Crystal record: Mg4CBr4 (I4/mmm)

This crystal was built from Cd4CCl4 (I4/mmm; itself a randomly generated crystal) by replacing Cl by Br, then replacing Cd by Mg.

PBE: plane-wave DFT (Quantum ESPRESSO), gave the structure
PET-OMat-S: machine-learned potential, relaxed for itself
LDA: plane-wave DFT (VASP), at the PBE geometry

Computing times, on virtual CPUs of a shared server
Method | k-points | One run
PBE (Quantum ESPRESSO) | 6×6×6 | 77 s on 4 CPUs
LDA (VASP) | 6×6×6 | not given
PET-OMat-S | n/a | under 1 s on 1 CPU
One run is the wall time to compute the 9-atom cell from scratch, at fixed geometry with those k-points, plus any analysis of its bands, orbitals and charges, which differs between methods.

A machine-learned potential finds that this structure, once disturbed, distorts and gains at least 130 meV per atom. The formation energy's elemental references include the Br2 molecule and diamond-cubic C.

The crystal is tetragonal (I4/mmm). Its primitive cell in extended XYZ format, in Å:
9
Lattice="-4.789 0 0 0 4.789 0 2.3945 -2.3945 -7.9483" pbc="T T T"
C -2.394 2.394 0
Br 0 0 -1.628
Br -2.394 0 -3.974
Br 0 2.394 -3.974
Br -2.394 2.394 -6.321
Mg -2.394 0 0
Mg 0 2.394 0
Mg -2.394 2.394 -2.296
Mg 0 0 -5.652

Property | PBE | PET-OMat-S | LDA
Band gap (eV) | 0.90 | n/a | 0.81
Formation energy (eV/atom) | −0.716 | −0.748 | n/a
Volume per atom (Å³) | 20.25 | 20.24 | n/a
Harmonic-mean electron mass (m_e) | 0.128 | n/a | 0.118

In PBE the gap is direct; the conduction edge is mainly Mg s and C s. Local-orbital LDA in the program SIESTA disagrees on the formation energy, giving −1.130 eV/atom.

At 0 K, PET-OMat-S finds it unstable against strain.